Relaxed structures from a DFT study of In on Si's site at the Frank partial of interstitial type in Si (Fd-3m)

They can include metastable forms and reference structures, such as a clean host or a free molecule. Learned potentials proposed many of the starting structures, and made any amorphous part.

The defect in the dipole's cell (InSi623, charge -1), relaxed in r2SCAN:
624
Lattice="20.0514 -20.3168 -0.0005 20.2121 20.3168 -0.0013 0 0 15.3992" pbc="T T T"
Si 25.359 -12.394 0.02
Si 18.646 -9.763 0.017
Si 14.123 -9.153 0.001
Si 20.893 -9.018 0.039
Si 14.136 -6.766 0.041
Si 25.567 6.779 0.04
Si 18.797 9.021 0.039
Si 25.578 9.173 0.001
Si 21.045 9.772 0.017
Si 14.334 12.402 0.021
Si 25.373 -10.051 0.059
Si 27.657 -9.522 0.103
Si 27.653 -7.141 0.12
Si 20.913 -6.67 0.079
Si 29.919 -6.564 0.133
Si 23.188 -5.989 0.101
Si 16.37 -5.895 0.066
Si 23.226 -3.621 0.141
Si 16.383 -3.516 0.118
Si 11.797 -2.814 0.119
Si 18.66 -2.737 0.129
In 27.945 2.745 0.112
Si 21.041 2.752 0.128
Si 23.321 3.528 0.117
Si 16.448 3.604 0.14
Si 23.329 5.909 0.065
Si 16.494 5.98 0.1
Si 9.777 6.56 0.132
Si 18.773 6.669 0.079
Si 12.041 7.142 0.119
Si 12.038 9.523 0.103
Si 14.321 10.058 0.059
Si 29.936 -4.171 0.179
Si 25.502 -2.922 0.169
Si 18.712 -0.365 0.193
Si 20.988 0.378 0.193
Si 14.163 2.894 0.168
Si 9.758 4.164 0.177
Si 25.505 -0.521 0.291
Si 14.174 0.472 0.28
Si 11.914 -0.297 0.424
Si 27.775 0.125 0.463
Si 8.299 -1.34 1.472
Si 31.368 1.37 1.467
Si 6.012 -1.136 1.596
Si 33.658 1.156 1.601
Si 19.746 -19.145 1.749
Si 35.838 -1.94 1.738
Si 33.729 -1.107 1.654
Si 5.954 1.125 1.654
Si 3.845 1.956 1.737
Si 37.811 1.981 1.731
Si 22.086 18.352 1.73
Si 19.939 19.161 1.748
Si 17.567 -15.994 1.834
Si 6.383 -4.768 1.839
Si 8.502 -3.636 1.838
Si 31.225 3.677 1.825
Si 22.127 16.011 1.833
Si 24.12 -16.061 1.868
Si 19.761 -15.204 1.853
Si 26.443 -13.253 1.944
Si 13.089 -13.204 1.865
Si 19.756 -12.873 1.896
Si 15.269 -12.229 1.887
Si 21.99 -12.147 1.919
Si 15.275 -9.872 1.924
Si 10.806 -9.575 1.888
Si 17.502 -9.018 1.946
Si 10.853 -7.196 1.886
Si 33.327 -4.728 1.898
Si 35.621 -4.241 1.869
Si 6.364 4.739 1.897
Si 33.339 4.787 1.854
Si 28.838 7.207 1.879
Si 22.193 9.031 1.945
Si 28.882 9.587 1.889
Si 24.421 9.891 1.922
Si 17.702 12.156 1.919
Si 24.427 12.248 1.884
Si 19.936 12.886 1.896
Si 26.611 13.224 1.863
Si 13.25 13.262 1.945
Si 19.933 15.218 1.853
Si 28.74 -10.442 2.032
Si 22.009 -9.813 1.961
Si 24.284 -9.188 1.987
Si 31 -7.498 2.043
Si 24.303 -6.827 2.023
Si 17.517 -6.657 1.988
Si 12.975 -6.032 1.97
Si 19.778 -5.884 2.008
Si 12.965 -3.596 2.034
Si 15.226 -2.737 2.05
Si 19.88 3.528 2.049
Si 19.915 5.893 2.007
Si 26.704 6.05 1.991
Si 13.107 6.207 2.047
Si 22.178 6.668 1.986
Si 15.387 6.827 2.021
Si 8.695 7.496 2.042
Si 15.408 9.191 1.986
Si 17.683 9.82 1.96
Si 10.956 10.441 2.032
Si 26.583 -6.211 2.05
Si 26.616 -3.808 2.086
Si 19.811 -3.519 2.051
Si 22.097 -2.79 2.069
Si 22.126 -0.411 2.128
Si 17.569 0.421 2.125
Si 17.593 2.799 2.067
Si 24.444 2.755 2.079
Si 10.791 3.155 2.136
Si 26.66 3.638 2.135
Si 13.069 3.8 2.083
Si 28.904 -3.197 2.161
Si 15.303 -0.341 2.177
Si 24.391 0.35 2.178
Si 10.877 0.717 2.424
Si 28.816 -0.79 2.453
Si 8.826 -0.07 3.334
Si 30.855 0.079 3.323
Si 5.034 -1.925 3.543
Si 34.65 1.943 3.543
Si 32.532 -1.582 3.575
Si 2.88 -1.157 3.645
Si 36.804 1.173 3.645
Si 7.154 1.595 3.574
Si 20.759 -18.342 3.678
Si 36.84 -1.14 3.662
Si 2.845 1.156 3.662
Si 18.926 18.357 3.677
Si 20.836 -16.001 3.773
Si 23.052 -15.263 3.796
Si 16.486 -15.226 3.772
Si 23.081 -12.95 3.841
Si 16.436 -12.905 3.808
Si 18.648 -12.098 3.826
Si 11.954 -10.233 3.814
Si 9.704 -6.54 3.801
Si 5.179 -4.215 3.754
Si 9.725 -4.151 3.787
Si 32.244 -3.871 3.82
Si 7.447 3.88 3.818
Si 29.965 4.168 3.766
Si 34.536 4.234 3.763
Si 29.988 6.558 3.795
Si 32.123 7.719 3.791
Si 27.736 10.253 3.814
Si 21.047 12.113 3.824
Si 27.781 12.616 3.794
Si 23.259 12.924 3.805
Si 16.612 12.962 3.84
Si 23.222 15.245 3.764
Si 16.64 15.276 3.796
Si 18.856 16.015 3.773
Si 25.359 -12.394 3.87
Si 25.373 -10.052 3.909
Si 18.65 -9.758 3.868
Si 14.114 -9.166 3.851
Si 20.898 -9.01 3.889
Si 14.132 -6.774 3.891
Si 20.921 -6.66 3.929
Si 16.366 -5.9 3.917
Si 23.325 5.912 3.918
Si 16.493 5.98 3.95
Si 18.772 6.67 3.928
Si 25.555 6.812 3.895
Si 18.796 9.021 3.888
Si 25.569 9.197 3.861
Si 21.044 9.772 3.866
Si 14.321 10.058 3.909
Si 14.334 12.402 3.871
Si 27.657 -9.524 3.954
Si 27.654 -7.143 3.972
Si 29.922 -6.575 3.991
Si 23.2 -5.972 3.951
Si 29.938 -4.188 4.042
Si 23.242 -3.596 3.991
Si 16.379 -3.52 3.968
Si 25.528 -2.889 4.019
Si 11.797 -2.814 3.969
Si 18.657 -2.74 3.979
Si 18.707 -0.368 4.044
Si 20.98 0.377 4.044
Si 21.013 2.751 3.991
Si 27.877 2.838 3.991
Si 14.162 2.893 4.017
Si 23.281 3.527 3.979
Si 16.448 3.604 3.989
Si 9.758 4.163 4.026
Si 9.777 6.56 3.982
Si 12.041 7.141 3.969
Si 12.038 9.523 3.954
Si 25.519 -0.467 4.129
Si 14.173 0.472 4.129
Si 11.913 -0.297 4.274
Si 27.781 0.299 4.273
Si 8.299 -1.339 5.321
Si 31.382 1.349 5.316
Si 6.012 -1.135 5.445
Si 33.671 1.151 5.446
Si 33.732 -1.111 5.505
Si 5.954 1.126 5.504
Si 19.747 -19.145 5.599
Si 35.841 -1.941 5.588
Si 3.845 1.956 5.587
Si 37.813 1.981 5.581
Si 22.085 18.353 5.58
Si 19.938 19.161 5.598
Si 24.123 -16.061 5.717
Si 17.575 -15.994 5.689
Si 19.767 -15.203 5.706
Si 13.081 -13.209 5.712
Si 19.759 -12.871 5.747
Si 15.265 -12.233 5.735
Si 10.806 -9.576 5.738
Si 10.853 -7.197 5.736
Si 6.382 -4.765 5.689
Si 33.328 -4.729 5.748
Si 35.623 -4.242 5.719
Si 8.501 -3.635 5.688
Si 31.185 3.651 5.672
Si 6.366 4.739 5.746
Si 33.308 4.781 5.683
Si 28.838 7.212 5.731
Si 28.883 9.591 5.737
Si 24.423 12.257 5.739
Si 19.935 12.887 5.745
Si 26.609 13.227 5.714
Si 19.932 15.219 5.702
Si 22.126 16.013 5.682
Si 26.444 -13.253 5.794
Si 21.992 -12.144 5.769
Si 15.272 -9.875 5.773
Si 22.012 -9.809 5.811
Si 24.287 -9.182 5.836
Si 17.5 -9.019 5.795
Si 17.517 -6.657 5.838
Si 12.974 -6.034 5.819
Si 26.714 6.049 5.816
Si 22.174 6.671 5.837
Si 22.189 9.034 5.796
Si 15.408 9.191 5.835
Si 17.682 9.821 5.81
Si 24.414 9.904 5.778
Si 17.702 12.157 5.768
Si 13.251 13.261 5.796
Si 28.741 -10.442 5.882
Si 31.003 -7.502 5.898
Si 24.308 -6.819 5.872
Si 26.588 -6.201 5.899
Si 19.779 -5.882 5.857
Si 26.624 -3.794 5.935
Si 12.964 -3.597 5.884
Si 19.812 -3.518 5.9
Si 22.1 -2.787 5.919
Si 15.224 -2.738 5.9
Si 17.582 2.798 5.922
Si 24.465 2.75 5.899
Si 19.865 3.53 5.906
Si 26.733 3.606 5.899
Si 13.067 3.799 5.932
Si 19.911 5.894 5.858
Si 13.107 6.206 5.897
Si 15.385 6.828 5.871
Si 8.696 7.496 5.892
Si 10.957 10.438 5.885
Si 28.902 -3.151 5.989
Si 22.124 -0.41 5.975
Si 15.301 -0.342 6.027
Si 17.566 0.421 5.976
Si 24.392 0.353 6.027
Si 10.79 3.155 5.985
Si 28.811 -0.708 6.278
Si 10.876 0.717 6.274
Si 8.826 -0.07 7.184
Si 30.86 0.086 7.186
Si 5.035 -1.923 7.393
Si 32.532 -1.581 7.426
Si 7.154 1.595 7.424
Si 34.649 1.941 7.394
Si 20.761 -18.342 7.528
Si 2.88 -1.157 7.496
Si 36.84 -1.14 7.513
Si 2.846 1.156 7.512
Si 36.805 1.174 7.495
Si 18.926 18.358 7.528
Si 20.845 -16 7.622
Si 23.058 -15.262 7.645
Si 16.47 -15.228 7.613
Si 5.178 -4.212 7.604
Si 9.724 -4.151 7.636
Si 29.969 4.165 7.628
Si 34.512 4.232 7.599
Si 29.985 6.557 7.647
Si 32.122 7.717 7.641
Si 27.78 12.615 7.642
Si 16.641 15.276 7.647
Si 23.219 15.252 7.614
Si 18.857 16.015 7.623
Si 16.434 -12.906 7.655
Si 23.083 -12.948 7.69
Si 25.361 -12.391 7.72
Si 18.646 -12.099 7.674
Si 11.953 -10.235 7.664
Si 18.65 -9.758 7.717
Si 14.114 -9.167 7.701
Si 20.898 -9.009 7.738
Si 14.132 -6.774 7.741
Si 9.704 -6.541 7.65
Si 32.246 -3.869 7.67
Si 7.446 3.88 7.669
Si 25.561 6.792 7.738
Si 18.793 9.023 7.738
Si 25.574 9.185 7.7
Si 21.04 9.775 7.716
Si 27.736 10.251 7.662
Si 21.045 12.116 7.674
Si 14.335 12.401 7.721
Si 23.254 12.933 7.656
Si 16.613 12.961 7.691
Si 25.375 -10.048 7.758
Si 27.659 -9.52 7.803
Si 27.655 -7.137 7.82
Si 20.923 -6.658 7.779
Si 29.919 -6.556 7.833
Si 23.201 -5.969 7.8
Si 16.366 -5.9 7.766
Si 23.245 -3.593 7.841
Si 16.38 -3.52 7.817
Si 11.796 -2.814 7.819
Si 18.658 -2.739 7.829
Si 21.03 2.751 7.828
Si 27.892 2.83 7.817
Si 23.311 3.529 7.817
Si 16.437 3.604 7.84
Si 23.326 5.912 7.765
Si 16.489 5.981 7.8
Si 9.777 6.559 7.832
Si 18.768 6.671 7.778
Si 12.042 7.139 7.82
Si 12.039 9.519 7.804
Si 14.321 10.057 7.759
Si 29.934 -4.158 7.88
Si 25.531 -2.884 7.869
Si 18.708 -0.366 7.892
Si 20.983 0.378 7.893
Si 14.156 2.893 7.867
Si 9.758 4.163 7.876
Si 25.519 -0.46 7.982
Si 14.171 0.471 7.98
Si 11.911 -0.297 8.124
Si 27.78 0.308 8.131
Si 8.299 -1.339 9.171
Si 31.386 1.357 9.176
Si 6.012 -1.135 9.296
Si 33.674 1.153 9.3
Si 19.746 -19.145 9.448
Si 35.839 -1.941 9.438
Si 33.729 -1.11 9.359
Si 5.954 1.126 9.354
Si 3.845 1.957 9.438
Si 37.812 1.982 9.43
Si 22.086 18.354 9.431
Si 19.939 19.161 9.448
Si 17.578 -15.993 9.525
Si 19.769 -15.202 9.547
Si 6.382 -4.764 9.538
Si 8.501 -3.634 9.538
Si 31.188 3.656 9.535
Si 33.312 4.784 9.534
Si 22.126 16.013 9.535
Si 24.123 -16.061 9.569
Si 26.444 -13.252 9.644
Si 13.083 -13.206 9.563
Si 19.76 -12.871 9.594
Si 15.266 -12.231 9.584
Si 21.993 -12.143 9.617
Si 15.273 -9.874 9.622
Si 10.806 -9.575 9.588
Si 17.501 -9.018 9.644
Si 10.853 -7.196 9.585
Si 33.328 -4.728 9.598
Si 35.623 -4.242 9.568
Si 6.366 4.739 9.597
Si 28.838 7.213 9.583
Si 22.189 9.034 9.643
Si 28.883 9.592 9.586
Si 24.413 9.904 9.615
Si 17.702 12.157 9.619
Si 24.423 12.258 9.58
Si 19.936 12.887 9.597
Si 26.609 13.228 9.562
Si 13.251 13.262 9.645
Si 19.933 15.219 9.553
Si 28.741 -10.442 9.731
Si 22.013 -9.808 9.66
Si 24.288 -9.181 9.685
Si 31.001 -7.499 9.739
Si 24.309 -6.818 9.722
Si 17.518 -6.656 9.687
Si 26.589 -6.2 9.748
Si 12.974 -6.033 9.668
Si 19.78 -5.882 9.707
Si 12.964 -3.596 9.733
Si 19.813 -3.518 9.749
Si 15.225 -2.738 9.749
Si 24.466 2.752 9.75
Si 19.865 3.529 9.742
Si 26.733 3.609 9.716
Si 19.91 5.894 9.705
Si 26.714 6.051 9.667
Si 13.107 6.206 9.748
Si 22.173 6.671 9.685
Si 15.385 6.828 9.722
Si 8.696 7.496 9.741
Si 15.408 9.191 9.686
Si 17.682 9.821 9.661
Si 10.956 10.44 9.73
Si 26.625 -3.791 9.785
Si 28.904 -3.147 9.84
Si 22.101 -2.787 9.769
Si 22.124 -0.409 9.826
Si 17.567 0.421 9.825
Si 17.582 2.798 9.763
Si 10.79 3.155 9.837
Si 13.067 3.799 9.784
Si 15.301 -0.342 9.877
Si 24.391 0.354 9.88
Si 28.81 -0.704 10.138
Si 10.876 0.717 10.124
Si 8.826 -0.07 11.034
Si 30.859 0.094 11.045
Si 5.034 -1.925 11.243
Si 34.651 1.943 11.248
Si 32.528 -1.579 11.279
Si 2.88 -1.156 11.346
Si 36.805 1.173 11.345
Si 7.154 1.596 11.274
Si 20.759 -18.342 11.378
Si 36.84 -1.14 11.363
Si 2.845 1.156 11.362
Si 34.543 4.238 11.433
Si 18.926 18.357 11.378
Si 20.836 -16 11.472
Si 23.052 -15.263 11.495
Si 16.492 -15.224 11.453
Si 16.439 -12.903 11.503
Si 23.081 -12.95 11.54
Si 18.65 -12.097 11.522
Si 11.954 -10.231 11.514
Si 9.704 -6.54 11.499
Si 5.179 -4.214 11.455
Si 9.725 -4.15 11.486
Si 32.246 -3.869 11.519
Si 7.446 3.88 11.519
Si 29.969 4.171 11.488
Si 29.989 6.562 11.499
Si 32.124 7.722 11.49
Si 25.568 9.199 11.538
Si 27.736 10.255 11.51
Si 21.047 12.113 11.525
Si 27.78 12.618 11.49
Si 23.26 12.923 11.507
Si 16.612 12.962 11.541
Si 23.222 15.245 11.465
Si 16.64 15.276 11.497
Si 18.856 16.015 11.474
Si 25.36 -12.393 11.569
Si 25.373 -10.051 11.608
Si 18.651 -9.757 11.565
Si 14.115 -9.165 11.55
Si 20.899 -9.009 11.588
Si 14.132 -6.773 11.59
Si 20.922 -6.659 11.628
Si 16.366 -5.899 11.615
Si 27.877 2.844 11.643
Si 23.323 5.912 11.612
Si 16.493 5.98 11.65
Si 18.772 6.67 11.628
Si 25.552 6.815 11.579
Si 18.796 9.021 11.589
Si 21.044 9.772 11.567
Si 14.321 10.058 11.609
Si 14.334 12.402 11.571
Si 27.657 -9.522 11.652
Si 27.653 -7.141 11.669
Si 29.92 -6.568 11.676
Si 23.201 -5.971 11.65
Si 29.938 -4.178 11.72
Si 23.245 -3.595 11.691
Si 16.38 -3.519 11.667
Si 25.531 -2.887 11.721
Si 11.797 -2.813 11.668
Si 18.657 -2.739 11.678
Si 18.709 -0.367 11.742
Si 20.984 0.377 11.744
Si 21.014 2.751 11.666
Si 14.162 2.893 11.718
Si 23.282 3.527 11.657
Si 16.448 3.604 11.69
Si 9.758 4.164 11.727
Si 9.777 6.561 11.682
Si 12.041 7.142 11.669
Si 12.038 9.524 11.653
Si 25.518 -0.464 11.833
Si 14.173 0.472 11.829
Si 11.913 -0.297 11.974
Si 27.774 0.307 11.992
Si 8.299 -1.34 13.021
Si 31.381 1.372 13.034
Si 6.012 -1.135 13.146
Si 33.73 -1.108 13.208
Si 5.954 1.126 13.204
Si 33.668 1.155 13.151
Si 19.745 -19.145 13.299
Si 35.839 -1.94 13.288
Si 3.845 1.957 13.287
Si 37.81 1.981 13.281
Si 22.085 18.352 13.28
Si 19.939 19.161 13.298
Si 24.12 -16.061 13.418
Si 17.567 -15.993 13.382
Si 19.761 -15.204 13.401
Si 13.093 -13.197 13.409
Si 19.756 -12.873 13.445
Si 15.272 -12.226 13.431
Si 10.806 -9.572 13.437
Si 10.853 -7.194 13.434
Si 6.383 -4.768 13.389
Si 33.327 -4.727 13.449
Si 35.621 -4.241 13.418
Si 8.501 -3.636 13.388
Si 31.247 3.686 13.367
Si 6.364 4.739 13.447
Si 33.352 4.795 13.359
Si 28.837 7.216 13.432
Si 28.882 9.593 13.432
Si 24.427 12.247 13.435
Si 19.937 12.886 13.446
Si 26.611 13.224 13.413
Si 19.933 15.217 13.403
Si 22.127 16.011 13.384
Si 26.443 -13.252 13.494
Si 21.99 -12.146 13.467
Si 15.277 -9.87 13.472
Si 22.009 -9.812 13.51
Si 24.284 -9.186 13.535
Si 17.503 -9.016 13.494
Si 17.518 -6.655 13.536
Si 12.975 -6.031 13.518
Si 26.665 3.655 13.481
Si 26.702 6.062 13.49
Si 22.178 6.668 13.536
Si 22.193 9.031 13.494
Si 15.408 9.191 13.536
Si 17.683 9.82 13.511
Si 24.421 9.89 13.473
Si 17.702 12.156 13.469
Si 13.249 13.263 13.495
Si 28.74 -10.441 13.581
Si 30.999 -7.496 13.591
Si 24.305 -6.824 13.571
Si 26.585 -6.206 13.597
Si 19.779 -5.882 13.556
Si 26.626 -3.802 13.634
Si 12.965 -3.595 13.583
Si 19.812 -3.518 13.598
Si 22.099 -2.789 13.619
Si 15.226 -2.737 13.599
Si 17.593 2.799 13.618
Si 24.449 2.757 13.57
Si 19.88 3.528 13.599
Si 13.069 3.799 13.633
Si 19.915 5.893 13.556
Si 13.107 6.207 13.597
Si 15.387 6.828 13.572
Si 8.695 7.496 13.591
Si 10.955 10.443 13.581
Si 28.915 -3.176 13.672
Si 22.132 -0.409 13.676
Si 15.304 -0.341 13.727
Si 17.57 0.421 13.675
Si 24.4 0.352 13.736
Si 10.791 3.155 13.686
Si 28.811 -0.762 13.979
Si 10.877 0.717 13.974
Si 8.826 -0.07 14.883
Si 30.841 0.087 14.885
Si 5.034 -1.926 15.093
Si 32.522 -1.575 15.125
Si 7.154 1.595 15.123
Si 34.646 1.944 15.099
Si 20.759 -18.342 15.228
Si 2.88 -1.157 15.195
Si 36.84 -1.14 15.212
Si 2.845 1.155 15.211
Si 36.801 1.174 15.196
Si 18.926 18.357 15.227
Si 20.835 -16 15.322
Si 23.051 -15.263 15.345
Si 16.473 -15.228 15.313
Si 5.179 -4.215 15.304
Si 9.725 -4.152 15.336
Si 34.518 4.236 15.3
Si 30.087 4.265 15.306
Si 30.029 6.608 15.342
Si 32.145 7.753 15.339
Si 27.782 12.611 15.343
Si 23.222 15.244 15.314
Si 16.64 15.276 15.346
Si 18.856 16.015 15.323
Si 23.08 -12.95 15.39
Si 16.433 -12.907 15.355
Si 18.644 -12.102 15.374
Si 11.967 -10.212 15.363
Si 9.704 -6.542 15.35
Si 32.245 -3.866 15.37
Si 7.446 3.88 15.368
Si 27.738 10.247 15.363
Si 21.048 12.113 15.374
Si 23.26 12.923 15.356
Si 16.612 12.962 15.391
